Relaxed crystal structures

Lu2OF4 (P42/m), relaxed in r2SCAN:
{"group": "P4_2/m", "cell": {"a": 5.931, "c": 5.286}, "sites": [["Lu", "4j", 0.1403, 0.2611, 0], ["O", "2e", 0, 0, 0.25], ["F", "8k", 0.4076, 0.1816, 0.2673]]}

Lu2OF4 (Pmc21), relaxed in r2SCAN:
{"group": "Pmc2_1", "cell": {"a": 12.022, "b": 5.165, "c": 5.557}, "sites": [["Lu", "2a", 0, 0.2015, 0], ["Lu", "4c", 0.2187, 0.2057, 0.4453], ["Lu", "2b", 0.5, 0.2781, 0.727], ["O", "4c", 0.1134, 0.0448, 0.7223], ["F", "2a", 0, 0.4001, 0.3681], ["F", "4c", 0.1876, 0.4191, 0.105], ["F", "4c", 0.393, 0.4222, 0.426], ["F", "4c", 0.3274, 0.0913, 0.7557], ["F", "2b", 0.5, 0.0998, 0.0655]]}

Lu2OCl4 (P42/n), relaxed in r2SCAN:
{"group": "P4_2/n", "origin": 2, "cell": {"a": 10.266, "c": 5.934}, "sites": [["Lu", "8g", 0.83, 0.1054, 0.1258], ["O", "4e", 0.75, 0.25, 0.3982], ["Cl", "8g", 0.027, 0.2307, 0.2911], ["Cl", "8g", 0.9768, 0.883, 0.2027]]}

Lu2OCl4 (Pnna), relaxed in r2SCAN:
{"group": "Pnna", "cell": {"a": 5.824, "b": 10.444, "c": 12.3}, "sites": [["Lu", "8e", 0.9727, 0.1252, 0.0872], ["O", "4c", 0.25, 0, 0.0234], ["Cl", "4c", 0.25, 0, 0.7659], ["Cl", "8e", 0.1216, 0.2737, 0.9345], ["Cl", "4d", 0.1562, 0.25, 0.25]]}

Lu2SCl4 (Pnna), relaxed in r2SCAN:
{"group": "Pnna", "cell": {"a": 6.554, "b": 11.92, "c": 11.862}, "sites": [["Lu", "8e", 0.9249, 0.1321, 0.0894], ["S", "4c", 0.25, 0, 0.0658], ["Cl", "4c", 0.25, 0, 0.7658], ["Cl", "8e", 0.1029, 0.254, 0.935], ["Cl", "4d", 0.0848, 0.25, 0.25]]}

Lu2SCl4 (P-1), relaxed in r2SCAN:
{"group": "P-1", "cell": {"a": 6.761, "b": 10.126, "c": 6.566, "alpha": 83.19, "beta": 110.72, "gamma": 108.02}, "sites": [["Lu", "2i", 0.1762, 0.3964, -0.0074], ["Lu", "2i", 0.3803, 0.8021, -0.0244], ["S", "2i", 0.9505, 0.3974, 0.2348], ["Cl", "2i", 0.7093, -0.0147, 0.2444], ["Cl", "2i", 0.5423, 0.6002, 0.2249], ["Cl", "2i", 0.1505, 0.7973, 0.2269], ["Cl", "2i", 0.3719, 0.2183, 0.2349]]}

Lu2SCl4 (C2/c), relaxed in r2SCAN:
{"group": "C2/c", "cell": {"a": 12.14, "b": 11.884, "c": 6.551, "beta": 99.45}, "sites": [["Lu", "8f", 0.1315, 0.0893, 0.1157], ["S", "4e", 0, 0.9345, 0.25], ["Cl", "4e", 0, 0.2338, 0.25], ["Cl", "8f", 0.2529, 0.9352, 0.9748], ["Cl", "4c", 0.25, 0.25, 0]]}
